Relaxed surfaces of ScZr11N16 (Pm)

Miller indices refer to the conventional cell with roughly a = 9.7 Å, b = 3.3 Å, c = 10.8 Å, beta = 90.3°. A slab's termination, or an adsorbate's site, needn't be the most stable one. Unless it was free, the lattice is the bulk crystal's, which may come from another functional.

A (20-1) slab (32 N, 2 Sc and 22 Zr atoms), relaxed in r2SCAN with the first 17 atoms held:
56
Lattice="3.2828 0 0 0 23.6974 0 0 0 24.417" pbc="T T F"
Zr 1.641 10.818 11.132
Zr 0 7.848 11.242
Zr 1.641 4.794 11.996
N 1.641 20.5 11.955
Zr 1.641 1.442 12.195
N 0 3.165 12.226
N 0 11.612 12.161
N 0 17.318 12.241
N 0 14.403 12.375
N 0 0.166 12.485
N 0 6.168 12.549
N 1.641 8.951 12.462
Zr 0 21.688 12.518
Zr 1.641 15.602 12.872
Zr 1.641 18.657 12.899
Sc 0 9.868 13.835
Zr 0 12.871 13.948
N 1.641 10.632 7.422
N 0 16.792 7.78
Zr 1.641 18.404 7.767
N 0 4.462 7.913
N 0 7.437 7.852
N 0 13.804 7.86
Zr 1.641 15.072 7.982
N 0 19.742 8.135
Zr 0 11.599 8.158
Zr 1.641 5.753 8.378
Zr 1.641 8.751 8.389
Zr 0 3.201 9.434
N 0 9.789 9.771
N 1.641 12.455 9.805
Zr 1.641 20.505 9.806
N 1.641 1.331 9.925
N 1.641 18.327 9.897
Sc 0 0.058 9.995
N 1.641 4.27 10.026
N 1.641 7.073 10.145
N 1.641 15.369 10.08
Zr 0 16.99 10.205
N 0 21.814 10.164
Zr 0 13.639 10.487
N 1.641 22.373 14.028
Zr 1.641 7.016 14.16
N 0 19.691 14.169
Zr 0 3.352 14.385
N 1.641 4.638 14.413
N 1.641 11.235 14.356
N 1.641 14.104 14.393
N 1.641 1.651 14.511
N 1.641 17.143 14.494
N 0 7.982 14.832
Zr 0 23.649 14.815
Zr 0 18.151 15.627
Zr 1.641 21.011 15.738
N 0 22.212 16.256
N 1.641 19.067 16.578

A (20-1) slab (32 N, 2 Sc and 22 Zr atoms), relaxed in r2SCAN with the first 32 atoms held:
56
Lattice="3.2828 0 0 0 23.6974 0 0 0 24.417" pbc="T T F"
N 1.641 10.632 6.172
N 0 16.792 6.53
Zr 1.641 18.404 6.517
N 0 7.437 6.602
N 0 13.804 6.61
N 0 4.462 6.663
Zr 1.641 15.072 6.732
Zr 0 11.599 6.908
N 0 19.742 6.885
Zr 1.641 5.753 7.128
Zr 1.641 8.751 7.139
Zr 0 3.201 8.184
N 0 9.789 8.521
N 1.641 12.455 8.555
N 1.641 18.327 8.647
Zr 1.641 20.505 8.556
Sc 0 0.058 8.745
N 1.641 1.331 8.675
N 1.641 4.27 8.776
N 1.641 15.369 8.83
N 1.641 7.073 8.895
N 0 21.814 8.914
Zr 0 16.99 8.955
Zr 0 13.639 9.237
Zr 1.641 10.818 9.882
Zr 0 7.848 9.992
Zr 1.641 4.794 10.746
N 1.641 20.5 10.705
Zr 1.641 1.442 10.945
N 0 11.612 10.911
N 0 3.165 10.976
N 0 17.318 10.991
N 0 0.169 10.843
N 1.641 8.843 11.25
N 0 14.414 11.184
Zr 0 21.629 11.233
N 0 6.112 11.251
Zr 1.641 18.619 11.71
Zr 1.641 15.524 11.967
Sc 0 9.784 12.655
N 1.641 22.474 12.695
Zr 0 12.856 12.755
Zr 1.641 6.963 12.912
N 0 19.749 12.971
Zr 0 3.361 13.119
N 1.641 11.164 13.107
N 1.641 1.667 13.226
N 1.641 4.65 13.167
N 1.641 14.018 13.328
N 1.641 17.207 13.372
Zr 0 23.68 13.499
N 0 7.912 13.614
Zr 1.641 21.076 14.445
Zr 0 18.256 14.475
N 0 22.288 14.951
N 1.641 19.199 15.393

A (20-1) slab (32 N, 2 Sc and 22 Zr atoms), relaxed in r2SCAN with the first 28 atoms held:
56
Lattice="3.2828 0 0 0 23.6974 0 0 0 24.417" pbc="T T F"
N 1.641 19.067 6.589
N 0 22.212 6.911
Zr 1.641 21.011 7.429
Zr 0 18.151 7.54
N 0 7.982 8.335
Zr 0 23.649 8.352
N 1.641 1.651 8.656
N 1.641 17.143 8.673
Zr 0 3.352 8.782
N 1.641 4.638 8.754
N 1.641 11.235 8.811
N 1.641 14.104 8.774
Zr 1.641 7.016 9.007
N 0 19.691 8.998
N 1.641 22.373 9.139
Zr 0 12.871 9.219
Sc 0 9.868 9.332
Zr 1.641 15.602 10.295
Zr 1.641 18.657 10.268
N 0 6.168 10.618
Zr 0 21.688 10.649
N 0 0.166 10.682
N 1.641 8.951 10.705
N 0 14.403 10.792
N 0 3.165 10.941
N 0 17.318 10.926
Zr 1.641 1.442 10.972
N 0 11.612 11.006
Zr 1.641 4.928 11.157
N 1.641 20.514 11.334
Zr 0 7.835 12.023
Zr 1.641 10.726 11.992
Zr 0 13.579 12.66
N 1.641 6.994 13.001
Zr 0 16.971 12.975
N 1.641 4.282 13.11
N 1.641 15.333 13.077
N 0 21.821 13.1
Sc 0 0.061 13.183
N 1.641 1.341 13.227
N 1.641 12.391 13.344
N 1.641 18.297 13.305
N 0 9.721 13.366
Zr 1.641 20.511 13.439
Zr 0 3.192 13.65
Zr 1.641 5.683 14.797
Zr 1.641 8.701 14.811
Zr 0 11.566 14.986
N 0 19.693 15.089
N 0 4.416 15.229
Zr 1.641 15.026 15.166
N 0 7.41 15.314
N 0 13.748 15.284
N 0 16.73 15.387
Zr 1.641 18.354 15.426
N 1.641 10.592 15.729

A (20-1) slab with F added as an adsorbate (1 F, 64 N, 4 Sc and 44 Zr atoms), relaxed in r2SCAN with the first 56 atoms held:
113
Lattice="6.5656 0 0 0 23.6974 0 0 0 24.417" pbc="T T F"
N 1.641 19.067 6.589
N 4.924 19.067 6.589
N 0 22.212 6.911
N 3.283 22.212 6.911
Zr 1.641 21.011 7.429
Zr 4.924 21.011 7.429
Zr 0 18.151 7.54
Zr 3.283 18.151 7.54
N 0 7.982 8.335
N 3.283 7.982 8.335
Zr 0 23.649 8.352
Zr 3.283 23.649 8.352
N 1.641 1.651 8.656
N 4.924 1.651 8.656
N 1.641 17.143 8.673
N 4.924 17.143 8.673
Zr 0 3.352 8.782
Zr 3.283 3.352 8.782
N 1.641 4.638 8.754
N 4.924 4.638 8.754
N 1.641 11.235 8.811
N 4.924 11.235 8.811
N 1.641 14.104 8.774
N 4.924 14.104 8.774
Zr 1.641 7.016 9.007
Zr 4.924 7.016 9.007
N 0 19.691 8.998
N 3.283 19.691 8.998
N 1.641 22.373 9.139
N 4.924 22.373 9.139
Zr 0 12.871 9.219
Zr 3.283 12.871 9.219
Sc 0 9.868 9.332
Sc 3.283 9.868 9.332
Zr 1.641 15.602 10.295
Zr 4.924 15.602 10.295
Zr 1.641 18.657 10.268
Zr 4.924 18.657 10.268
N 0 6.168 10.618
N 3.283 6.168 10.618
Zr 0 21.688 10.649
Zr 3.283 21.688 10.649
N 0 0.166 10.682
N 3.283 0.166 10.682
N 1.641 8.951 10.705
N 4.924 8.951 10.705
N 0 14.403 10.792
N 3.283 14.403 10.792
N 0 3.165 10.941
N 3.283 3.165 10.941
N 0 17.318 10.926
N 3.283 17.318 10.926
Zr 1.641 1.442 10.972
Zr 4.924 1.442 10.972
N 0 11.612 11.006
N 3.283 11.612 11.006
Zr 1.641 4.902 11.127
Zr 4.924 4.905 11.128
N 1.641 20.498 11.334
N 4.924 20.483 11.291
Zr 0 7.846 12.014
Zr 3.283 7.846 12.014
Zr 1.641 10.741 12.001
Zr 4.924 10.74 12.003
Zr -0.001 13.617 12.682
Zr 3.283 13.616 12.682
N 4.924 7.065 13.042
Zr 0.003 17.021 12.987
Zr 3.28 17.021 12.987
N 3.319 21.861 12.963
N 6.53 21.861 12.963
N 1.641 1.489 13.144
N 4.924 4.321 13.09
N 1.641 4.354 13.094
N 1.641 7.089 13.051
N 1.641 15.362 13.077
N 4.924 15.36 13.077
N 4.924 1.34 13.334
N 1.641 12.414 13.339
N 4.924 12.413 13.339
N 1.641 18.35 13.296
N 4.924 18.329 13.292
N 3.284 9.747 13.368
N 6.564 9.747 13.368
Zr 1.641 20.636 13.432
Zr 4.924 20.566 13.36
Sc 0.094 0.06 13.506
Sc 3.189 0.06 13.507
Zr 0.003 3.21 13.599
Zr 3.28 3.21 13.599
Zr 1.641 5.684 14.801
Zr 4.924 5.682 14.799
Zr 1.641 8.723 14.808
Zr 4.924 8.723 14.811
F 1.641 23.135 14.823
Zr 0 11.597 14.99
Zr 3.283 11.597 14.99
N 3.284 19.749 15.071
N 6.565 19.749 15.071
N 0 4.433 15.207
N 3.282 4.433 15.207
Zr 1.641 15.081 15.169
Zr 4.924 15.083 15.168
N 3.284 7.438 15.335
N 6.564 7.438 15.335
N 0 13.787 15.267
N 3.283 13.787 15.266
N 0.001 16.773 15.374
N 3.281 16.773 15.374
Zr 1.642 18.426 15.404
Zr 4.925 18.434 15.407
N 1.641 10.623 15.727
N 4.924 10.621 15.729

A (20-1) slab with F added as an adsorbate (1 F, 64 N, 4 Sc and 44 Zr atoms), relaxed in r2SCAN with the first 56 atoms held:
113
Lattice="6.5656 0 0 0 23.6974 0 0 0 24.417" pbc="T T F"
N 1.641 19.067 6.589
N 4.924 19.067 6.589
N 0 22.212 6.911
N 3.283 22.212 6.911
Zr 1.641 21.011 7.429
Zr 4.924 21.011 7.429
Zr 0 18.151 7.54
Zr 3.283 18.151 7.54
N 0 7.982 8.335
N 3.283 7.982 8.335
Zr 0 23.649 8.352
Zr 3.283 23.649 8.352
N 1.641 1.651 8.656
N 4.924 1.651 8.656
N 1.641 17.143 8.673
N 4.924 17.143 8.673
Zr 0 3.352 8.782
Zr 3.283 3.352 8.782
N 1.641 4.638 8.754
N 4.924 4.638 8.754
N 1.641 11.235 8.811
N 4.924 11.235 8.811
N 1.641 14.104 8.774
N 4.924 14.104 8.774
Zr 1.641 7.016 9.007
Zr 4.924 7.016 9.007
N 0 19.691 8.998
N 3.283 19.691 8.998
N 1.641 22.373 9.139
N 4.924 22.373 9.139
Zr 0 12.871 9.219
Zr 3.283 12.871 9.219
Sc 0 9.868 9.332
Sc 3.283 9.868 9.332
Zr 1.641 15.602 10.295
Zr 4.924 15.602 10.295
Zr 1.641 18.657 10.268
Zr 4.924 18.657 10.268
N 0 6.168 10.618
N 3.283 6.168 10.618
Zr 0 21.688 10.649
Zr 3.283 21.688 10.649
N 0 0.166 10.682
N 3.283 0.166 10.682
N 1.641 8.951 10.705
N 4.924 8.951 10.705
N 0 14.403 10.792
N 3.283 14.403 10.792
N 0 3.165 10.941
N 3.283 3.165 10.941
N 0 17.318 10.926
N 3.283 17.318 10.926
Zr 1.641 1.442 10.972
Zr 4.924 1.442 10.972
N 0 11.612 11.006
N 3.283 11.612 11.006
Zr 1.629 4.889 11.177
Zr 4.936 4.889 11.177
N 1.633 20.506 11.334
N 4.933 20.506 11.334
Zr 0 7.828 12.008
Zr 3.283 7.824 12.001
Zr 1.642 10.729 12.002
Zr 4.924 10.729 12.002
Zr 0 13.598 12.673
Zr 3.283 13.601 12.674
N 1.641 7.036 13.024
N 4.924 7.036 13.024
Zr 0 16.998 12.989
Zr 3.283 17.004 12.99
Sc 3.283 0.059 13.116
N 1.711 1.353 13.138
N 4.855 1.353 13.138
N 1.602 4.265 13.148
N 4.964 4.265 13.148
N 1.642 15.346 13.074
N 4.924 15.346 13.074
N 3.283 21.793 13.084
N 0 21.897 13.141
N 1.642 12.404 13.339
N 4.924 12.404 13.339
N 1.639 18.316 13.31
N 4.926 18.316 13.31
N 0 9.743 13.361
N 3.283 9.742 13.362
Zr 1.626 20.559 13.432
Zr 4.94 20.559 13.432
Sc 0 0.179 13.543
Zr 3.283 3.176 13.621
Zr 0 3.142 13.867
Zr 1.655 5.684 14.807
Zr 4.911 5.684 14.807
Zr 1.639 8.724 14.801
Zr 4.926 8.724 14.801
Zr 0 11.587 14.991
Zr 3.283 11.586 14.989
N 0 19.698 15.11
N 3.283 19.699 15.114
F 0 1.387 15.198
N 3.283 4.421 15.22
Zr 1.641 15.052 15.166
Zr 4.925 15.052 15.166
N 0 4.523 15.312
N 3.283 7.43 15.318
N 0 7.469 15.321
N 0 13.762 15.273
N 3.283 13.763 15.273
N 0 16.732 15.38
N 3.283 16.734 15.379
Zr 1.642 18.385 15.431
Zr 4.923 18.385 15.431
N 1.642 10.612 15.728
N 4.924 10.612 15.728

A (20-1) slab with F added as an adsorbate (1 F, 64 N, 4 Sc and 44 Zr atoms), relaxed in r2SCAN with the first 56 atoms held:
113
Lattice="6.5656 0 0 0 23.6974 0 0 0 24.417" pbc="T T F"
N 1.641 19.067 6.589
N 4.924 19.067 6.589
N 0 22.212 6.911
N 3.283 22.212 6.911
Zr 1.641 21.011 7.429
Zr 4.924 21.011 7.429
Zr 0 18.151 7.54
Zr 3.283 18.151 7.54
N 0 7.982 8.335
N 3.283 7.982 8.335
Zr 0 23.649 8.352
Zr 3.283 23.649 8.352
N 1.641 1.651 8.656
N 4.924 1.651 8.656
N 1.641 17.143 8.673
N 4.924 17.143 8.673
Zr 0 3.352 8.782
Zr 3.283 3.352 8.782
N 1.641 4.638 8.754
N 4.924 4.638 8.754
N 1.641 11.235 8.811
N 4.924 11.235 8.811
N 1.641 14.104 8.774
N 4.924 14.104 8.774
Zr 1.641 7.016 9.007
Zr 4.924 7.016 9.007
N 0 19.691 8.998
N 3.283 19.691 8.998
N 1.641 22.373 9.139
N 4.924 22.373 9.139
Zr 0 12.871 9.219
Zr 3.283 12.871 9.219
Sc 0 9.868 9.332
Sc 3.283 9.868 9.332
Zr 1.641 15.602 10.295
Zr 4.924 15.602 10.295
Zr 1.641 18.657 10.268
Zr 4.924 18.657 10.268
N 0 6.168 10.618
N 3.283 6.168 10.618
Zr 0 21.688 10.649
Zr 3.283 21.688 10.649
N 0 0.166 10.682
N 3.283 0.166 10.682
N 1.641 8.951 10.705
N 4.924 8.951 10.705
N 0 14.403 10.792
N 3.283 14.403 10.792
N 0 3.165 10.941
N 3.283 3.165 10.941
N 0 17.318 10.926
N 3.283 17.318 10.926
Zr 1.641 1.442 10.972
Zr 4.924 1.442 10.972
N 0 11.612 11.006
N 3.283 11.612 11.006
Zr 1.638 4.902 11.142
Zr 4.927 4.902 11.142
N 1.649 20.499 11.321
N 4.917 20.499 11.321
Zr 0 7.837 12.014
Zr 3.283 7.836 12.012
Zr 1.642 10.732 12.002
Zr 4.924 10.732 12.002
Zr 0 13.602 12.675
Zr 3.283 13.602 12.675
N 1.641 7.055 13.035
N 4.924 7.055 13.035
Zr 0 17.001 12.987
Zr 3.283 17.003 12.987
N 0 21.851 13.034
N 1.629 4.312 13.108
N 4.937 4.312 13.108
N 1.641 15.345 13.074
N 4.925 15.345 13.074
N 3.283 21.832 13.077
Sc 3.283 0.096 13.207
N 1.672 1.398 13.19
N 4.893 1.398 13.19
N 1.642 12.404 13.339
N 4.924 12.404 13.339
N 1.641 18.316 13.301
N 4.924 18.316 13.301
N 0 9.74 13.364
N 3.283 9.74 13.365
Zr 1.629 20.562 13.413
Zr 4.937 20.562 13.413
Sc 0 0.096 13.608
Zr 3.283 3.197 13.618
Zr 0 3.192 13.664
Zr 1.643 5.68 14.805
Zr 4.922 5.68 14.805
Zr 1.641 8.718 14.807
Zr 4.924 8.718 14.807
Zr 0 11.585 14.989
Zr 3.283 11.585 14.989
N 0 19.703 15.08
N 3.283 19.701 15.098
N 3.283 4.437 15.212
N 0 4.45 15.233
Zr 1.641 15.056 15.166
Zr 4.924 15.056 15.166
N 0 7.439 15.328
N 3.283 7.433 15.328
N 0 13.764 15.268
N 3.283 13.765 15.269
N 0 16.737 15.378
N 3.283 16.74 15.374
Zr 1.643 18.393 15.422
Zr 4.923 18.393 15.422
F 0 0.268 15.473
N 1.641 10.61 15.728
N 4.924 10.61 15.728

A (10-1) slab (32 N, 2 Sc and 22 Zr atoms), relaxed in r2SCAN with the first 30 atoms held:
56
Lattice="3.2828 0 0 0 14.529 0 0 0 29.9064" pbc="T T F"
N 0 2.139 11.179
Zr 1.641 3.761 11.459
Zr 0 6.899 11.679
N 1.641 11.753 11.686
N 0 4.898 12.408
Zr 1.641 9.76 12.485
Zr 0 12.851 12.686
N 1.641 14.49 12.99
N 1.641 7.574 13.178
Zr 0 1.596 13.461
N 1.641 2.907 13.674
N 0 10.2 13.707
Zr 1.641 5.059 14.249
Sc 0 8.027 14.766
N 0 12.79 14.767
N 0 5.992 15.14
N 0 1.078 15.534
Zr 1.641 13.779 15.608
Zr 0 10.85 15.794
N 1.641 9.122 15.871
N 1.641 4.194 16.237
Zr 1.641 2.15 16.57
N 1.641 11.885 16.663
Zr 0 5.152 17.137
N 1.641 0.05 17.642
N 0 7.232 17.773
Zr 1.641 8.536 17.888
N 0 2.611 18.132
N 0 10.166 18.446
Zr 1.641 11.788 18.726
N 0 4.768 7.461
Zr 1.641 5.814 8.215
N 0 7.638 8.306
N 1.641 1.599 8.64
Zr 0 2.986 8.579
N 1.641 10.786 8.935
Zr 1.641 8.72 9.264
N 1.641 4.084 9.468
Zr 0 11.546 9.929
N 1.641 6.593 10.368
N 0 13.706 10.378
Zr 1.641 0.516 10.452
N 0 9.186 10.884
Zr 0 0.374 18.815
N 1.641 5.295 19.089
N 0 12.887 19.624
Zr 1.641 3.275 19.804
Zr 0 6.513 19.818
N 1.641 8.008 20.264
N 1.641 0.88 20.517
Zr 0 9.736 20.566
N 1.641 10.911 21.034
N 0 3.323 21.076
Zr 1.641 13.187 21.465
Sc 0 1.358 21.766
N 0 13.896 22.444

A (10-1) slab (32 N, 2 Sc and 22 Zr atoms), relaxed in r2SCAN with the first 28 atoms held:
56
Lattice="3.2828 0 0 0 14.529 0 0 0 29.9064" pbc="T T F"
N 0 4.768 6.211
Zr 1.641 5.814 6.965
N 0 7.638 7.056
Zr 0 2.986 7.329
N 1.641 1.599 7.39
N 1.641 10.786 7.685
Zr 1.641 8.72 8.014
N 1.641 4.084 8.218
Zr 0 11.546 8.679
N 1.641 6.593 9.118
N 0 13.706 9.128
Zr 1.641 0.516 9.202
N 0 9.186 9.634
N 0 2.139 9.929
Zr 1.641 3.761 10.209
Zr 0 6.899 10.429
N 1.641 11.753 10.436
N 0 4.898 11.158
Zr 1.641 9.76 11.235
Zr 0 12.851 11.436
N 1.641 14.49 11.74
N 1.641 7.574 11.928
Zr 0 1.596 12.211
N 1.641 2.907 12.424
N 0 10.2 12.457
Zr 1.641 5.059 12.999
Sc 0 8.027 13.516
N 0 12.79 13.517
N 0 5.996 13.952
N 0 1.074 14.321
Zr 1.641 13.786 14.313
Zr 0 10.874 14.469
N 1.641 9.099 14.642
N 1.641 4.194 15.037
Zr 1.641 2.156 15.329
N 1.641 11.855 15.392
Zr 0 5.123 15.909
N 1.641 14.472 16.408
Zr 1.641 8.642 16.613
N 0 7.258 16.662
N 0 2.566 16.92
N 0 10.148 17.308
Zr 1.641 11.926 17.432
Zr 0 0.385 17.582
N 1.641 5.273 17.862
N 0 12.909 18.377
Zr 1.641 3.291 18.612
Zr 0 6.573 18.602
N 1.641 8.029 19.102
N 1.641 0.868 19.274
Zr 0 9.778 19.373
N 1.641 10.967 19.833
N 0 3.302 19.871
Zr 1.641 13.165 20.254
Sc 0 1.336 20.537
N 0 13.882 21.223

A (10-1) slab (32 N, 2 Sc and 22 Zr atoms), relaxed in r2SCAN with the first 28 atoms held:
56
Lattice="3.2828 0 0 0 14.529 0 0 0 29.9064" pbc="T T F"
N 0 13.896 6.212
Sc 0 1.358 6.891
Zr 1.641 13.187 7.191
N 0 3.323 7.581
N 1.641 10.911 7.622
N 1.641 0.88 8.139
Zr 0 9.736 8.091
N 1.641 8.008 8.392
Zr 0 6.513 8.838
Zr 1.641 3.275 8.853
N 0 12.887 9.032
N 1.641 5.295 9.567
Zr 0 0.374 9.842
Zr 1.641 11.788 9.93
N 0 10.166 10.211
N 0 2.611 10.524
Zr 1.641 8.536 10.768
N 0 7.232 10.884
N 1.641 0.05 11.014
Zr 0 5.152 11.52
N 1.641 11.885 11.993
Zr 1.641 2.15 12.086
N 1.641 4.194 12.419
N 1.641 9.122 12.786
Zr 0 10.85 12.862
Zr 1.641 13.779 13.049
N 0 1.078 13.123
N 0 5.992 13.517
N 0 12.793 13.887
Sc 0 8.039 13.986
Zr 1.641 5.09 14.43
N 1.641 2.921 14.942
N 0 10.145 14.905
Zr 0 1.603 15.221
N 1.641 7.586 15.502
N 1.641 0.001 15.7
Zr 0 12.944 15.996
N 0 4.957 16.243
Zr 1.641 9.803 16.181
N 1.641 11.802 16.899
Zr 0 6.934 17.041
Zr 1.641 3.719 17.123
N 0 2.182 17.45
N 0 9.261 17.793
Zr 1.641 0.535 18.22
N 1.641 6.708 18.343
N 0 13.738 18.28
Zr 0 11.566 18.712
N 1.641 4.165 19.118
Zr 1.641 8.773 19.425
N 1.641 10.853 19.718
N 1.641 1.664 19.984
Zr 0 3.053 20.011
Zr 1.641 5.855 20.444
N 0 7.701 20.388
N 0 4.802 21.169

A (10-1) slab with F added as an adsorbate (1 F, 64 N, 4 Sc and 44 Zr atoms), relaxed in r2SCAN with the first 56 atoms held:
113
Lattice="6.5656 0 0 0 14.529 0 0 0 29.9064" pbc="T T F"
N 0 13.896 6.212
N 3.283 13.896 6.212
Sc 0 1.358 6.891
Sc 3.283 1.358 6.891
Zr 1.641 13.187 7.191
Zr 4.924 13.187 7.191
N 0 3.323 7.581
N 3.283 3.323 7.581
N 1.641 10.911 7.622
N 4.924 10.911 7.622
N 1.641 0.88 8.139
N 4.924 0.88 8.139
Zr 0 9.736 8.091
Zr 3.283 9.736 8.091
N 1.641 8.008 8.392
N 4.924 8.008 8.392
Zr 0 6.513 8.838
Zr 3.283 6.513 8.838
Zr 1.641 3.275 8.853
Zr 4.924 3.275 8.853
N 0 12.887 9.032
N 3.283 12.887 9.032
N 1.641 5.295 9.567
N 4.924 5.295 9.567
Zr 0 0.374 9.842
Zr 3.283 0.374 9.842
Zr 1.641 11.788 9.93
Zr 4.924 11.788 9.93
N 0 10.166 10.211
N 3.283 10.166 10.211
N 0 2.611 10.524
N 3.283 2.611 10.524
Zr 1.641 8.536 10.768
Zr 4.924 8.536 10.768
N 0 7.232 10.884
N 3.283 7.232 10.884
N 1.641 0.05 11.014
N 4.924 0.05 11.014
Zr 0 5.152 11.52
Zr 3.283 5.152 11.52
N 1.641 11.885 11.993
N 4.924 11.885 11.993
Zr 1.641 2.15 12.086
Zr 4.924 2.15 12.086
N 1.641 4.194 12.419
N 4.924 4.194 12.419
N 1.641 9.122 12.786
N 4.924 9.122 12.786
Zr 0 10.85 12.862
Zr 3.283 10.85 12.862
Zr 1.641 13.779 13.049
Zr 4.924 13.779 13.049
N 0 1.078 13.123
N 3.283 1.078 13.123
N 0 5.992 13.517
N 3.283 5.992 13.517
N 0 12.801 13.893
N 3.284 12.805 13.894
Sc 0 8.025 14.035
Sc 3.281 8.025 14.032
Zr 1.64 5.081 14.424
Zr 4.926 5.073 14.445
N 6.563 10.147 14.914
N 3.282 10.152 14.915
N 1.632 2.959 14.97
N 4.931 2.96 14.954
Zr 3.282 1.688 15.223
Zr 6.558 1.694 15.224
N 1.639 7.56 15.586
N 4.922 7.557 15.591
N 1.636 0.029 15.755
N 4.935 0.018 15.772
Zr 3.29 12.935 15.978
Zr 6.558 12.948 15.971
N 3.273 4.919 16.173
N 6.561 4.922 16.179
Zr 1.64 9.793 16.198
Zr 4.924 9.788 16.202
N 1.637 11.836 16.917
N 4.929 11.828 16.917
Zr 3.273 6.775 17.108
Zr 6.551 6.771 17.114
Zr 1.64 3.844 17.198
N 3.339 2.163 17.309
Zr 4.894 3.78 17.26
N 6.541 2.223 17.439
N 3.276 9.329 17.808
N 6.56 9.303 17.813
Zr 1.654 0.546 17.977
Zr 4.906 0.59 18.042
N 1.639 5.989 18.219
N 4.902 5.964 18.225
N 3.293 13.799 18.289
N 6.554 13.825 18.322
Zr 3.279 11.658 18.708
Zr 6.557 11.675 18.711
N 1.868 3.351 19.327
Zr 1.636 8.941 19.401
Zr 4.915 8.93 19.413
N 4.713 3.284 19.456
N 1.875 1.963 19.634
N 4.921 10.948 19.753
N 1.634 10.955 19.75
N 4.796 1.954 20.003
N 6.559 7.698 20.187
N 3.27 7.752 20.161
Zr 1.618 6.04 20.342
Zr 4.897 5.992 20.337
Zr 0.08 2.987 20.411
Zr 3.185 3.086 20.941
N 6.549 4.914 20.992
N 3.255 5.098 21.239
F 1.371 2.68 22.115

A (10-1) slab with F added as an adsorbate (1 F, 64 N, 4 Sc and 44 Zr atoms), relaxed in r2SCAN with the first 56 atoms held:
113
Lattice="6.5656 0 0 0 14.529 0 0 0 29.9064" pbc="T T F"
N 0 13.896 6.212
N 3.283 13.896 6.212
Sc 0 1.358 6.891
Sc 3.283 1.358 6.891
Zr 1.641 13.187 7.191
Zr 4.924 13.187 7.191
N 0 3.323 7.581
N 3.283 3.323 7.581
N 1.641 10.911 7.622
N 4.924 10.911 7.622
N 1.641 0.88 8.139
N 4.924 0.88 8.139
Zr 0 9.736 8.091
Zr 3.283 9.736 8.091
N 1.641 8.008 8.392
N 4.924 8.008 8.392
Zr 0 6.513 8.838
Zr 3.283 6.513 8.838
Zr 1.641 3.275 8.853
Zr 4.924 3.275 8.853
N 0 12.887 9.032
N 3.283 12.887 9.032
N 1.641 5.295 9.567
N 4.924 5.295 9.567
Zr 0 0.374 9.842
Zr 3.283 0.374 9.842
Zr 1.641 11.788 9.93
Zr 4.924 11.788 9.93
N 0 10.166 10.211
N 3.283 10.166 10.211
N 0 2.611 10.524
N 3.283 2.611 10.524
Zr 1.641 8.536 10.768
Zr 4.924 8.536 10.768
N 0 7.232 10.884
N 3.283 7.232 10.884
N 1.641 0.05 11.014
N 4.924 0.05 11.014
Zr 0 5.152 11.52
Zr 3.283 5.152 11.52
N 1.641 11.885 11.993
N 4.924 11.885 11.993
Zr 1.641 2.15 12.086
Zr 4.924 2.15 12.086
N 1.641 4.194 12.419
N 4.924 4.194 12.419
N 1.641 9.122 12.786
N 4.924 9.122 12.786
Zr 0 10.85 12.862
Zr 3.283 10.85 12.862
Zr 1.641 13.779 13.049
Zr 4.924 13.779 13.049
N 0 1.078 13.123
N 3.283 1.078 13.123
N 0 5.992 13.517
N 3.283 5.992 13.517
N 0 12.801 13.894
N 3.283 12.805 13.894
Sc 0 8.026 14.038
Sc 3.283 8.026 14.033
Zr 1.639 5.078 14.433
Zr 4.926 5.078 14.433
N 0 10.145 14.914
N 3.283 10.152 14.916
N 1.631 2.961 14.967
N 4.935 2.961 14.967
Zr 0 1.692 15.221
Zr 3.283 1.691 15.225
N 1.642 7.557 15.59
N 4.924 7.557 15.59
N 1.632 0.027 15.763
N 4.934 0.027 15.763
Zr 0 12.95 15.972
Zr 3.283 12.934 15.978
N 0 4.923 16.18
N 3.283 4.917 16.171
Zr 1.64 9.791 16.201
Zr 4.925 9.791 16.201
N 1.636 11.833 16.916
N 4.93 11.833 16.916
Zr 0 6.771 17.12
Zr 3.283 6.772 17.103
Zr 1.657 3.814 17.225
Zr 4.909 3.814 17.225
N 3.283 2.152 17.312
N 0 2.238 17.458
N 0 9.298 17.812
N 3.283 9.335 17.81
Zr 1.662 0.568 18.007
Zr 4.904 0.568 18.007
N 1.654 5.969 18.221
N 4.911 5.969 18.221
N 0 13.829 18.32
N 3.283 13.796 18.284
Zr 0 11.681 18.714
Zr 3.283 11.659 18.709
N 1.896 3.306 19.387
N 4.67 3.306 19.387
Zr 1.648 8.94 19.407
Zr 4.918 8.94 19.407
N 1.839 1.937 19.826
N 4.727 1.937 19.826
N 1.639 10.954 19.75
N 4.927 10.954 19.75
N 0 7.687 20.184
N 3.283 7.767 20.161
Zr 1.627 6.02 20.339
Zr 4.939 6.02 20.339
Zr 0 2.922 20.392
Zr 3.283 3.126 20.904
N 0 4.899 20.951
N 3.283 5.111 21.253
F 0 2.256 22.236
